Relaxed crystal structures

Tb2PbO (P4/nmm), relaxed in r2SCAN:
{"group": "P4/nmm", "origin": 2, "cell": {"a": 4.521, "c": 8.846}, "sites": [["Tb", "2a", 0.75, 0.25, 0], ["Tb", "2c", 0.25, 0.25, 0.3315], ["Pb", "2c", 0.25, 0.25, 0.6995], ["O", "2c", 0.25, 0.25, 0.073]]}

Ba3PbO (Imma), relaxed in r2SCAN:
{"group": "Imma", "cell": {"a": 7.762, "b": 10.977, "c": 7.773}, "sites": [["Ba", "4e", 0, 0.25, 0.0291], ["Ba", "8g", 0.25, 0.5146, 0.25], ["Pb", "4e", 0, 0.25, 0.5007], ["O", "4a", 0, 0, 0]]}

Pb2CrTaO6 (R-3), relaxed in r2SCAN:
{"group": "R-3", "cell": {"a": 5.618, "c": 13.727}, "sites": [["Pb", "6c", 0, 0, 0.25], ["Cr", "3a", 0, 0, 0], ["Ta", "3b", 0, 0, 0.5], ["O", "18f", 0.0004, 0.4743, 0.25]]}

Pb2Re2O7 (Fd-3m), relaxed in r2SCAN:
{"group": "Fd-3m", "origin": 2, "cell": {"a": 10.532}, "sites": [["Pb", "16c", 0, 0, 0], ["Re", "16d", 0.5, 0.5, 0.5], ["O", "8a", 0.125, 0.125, 0.125], ["O", "48f", 0.4353, 0.125, 0.125]]}

Pb4Re6O19 (I23), relaxed in r2SCAN:
{"group": "I23", "cell": {"a": 9.254}, "sites": [["Pb", "8c", 0.1467, 0.1467, 0.1467], ["Re", "12e", 0.362, 0.5, 0], ["O", "12d", 0.3324, 0, 0], ["O", "24f", 0.3612, 0.2936, 0.9958], ["O", "2a", 0, 0, 0]]}

Ca6PbSiO2 (Fm-3m), relaxed in r2SCAN:
{"group": "Fm-3m", "cell": {"a": 9.528}, "sites": [["Pb", "4a", 0, 0, 0], ["Si", "4b", 0.5, 0.5, 0.5], ["O", "8c", 0.25, 0.25, 0.25], ["Ca", "24d", 0, 0.25, 0.25]]}

Sr2Ca4PbSiO2 (I4/mmm), relaxed in r2SCAN:
{"group": "I4/mmm", "cell": {"a": 6.829, "c": 10.004}, "sites": [["Pb", "2a", 0, 0, 0], ["Si", "2b", 0, 0, 0.5], ["O", "4d", 0, 0.5, 0.25], ["Sr", "4c", 0, 0.5, 0], ["Ca", "8f", 0.25, 0.25, 0.25]]}

Sr6PbGeO2 (Fm-3m), relaxed in r2SCAN:
{"group": "Fm-3m", "cell": {"a": 10.212}, "sites": [["Pb", "4a", 0, 0, 0], ["Ge", "4b", 0.5, 0.5, 0.5], ["O", "8c", 0.25, 0.25, 0.25], ["Sr", "24d", 0, 0.25, 0.25]]}

Sr6PbGeO2 (R32), relaxed in r2SCAN:
{"group": "R32", "cell": {"a": 7.234, "c": 17.647}, "sites": [["Sr", "9d", 0.4729, 0, 0], ["Sr", "9e", 0.5411, 0, 0.5], ["Pb", "3a", 0, 0, 0], ["Ge", "3b", 0, 0, 0.5], ["O", "6c", 0, 0, 0.25]]}

Sr6PbGeO2 (Pmc21), relaxed in r2SCAN:
{"group": "Pmc2_1", "cell": {"a": 10.208, "b": 7.236, "c": 7.214}, "sites": [["O", "4c", 0.2539, 0.2507, 0], ["Pb", "2a", 0, 0.7485, 0.0018], ["Ge", "2b", 0.5, 0.7493, 0.9971], ["Sr", "2a", 0, 0.7803, 0.4999], ["Sr", "2b", 0.5, 0.7081, 0.5013], ["Sr", "4c", 0.238, 0.4948, 0.2552], ["Sr", "4c", 0.2743, 0.0053, 0.7447]]}
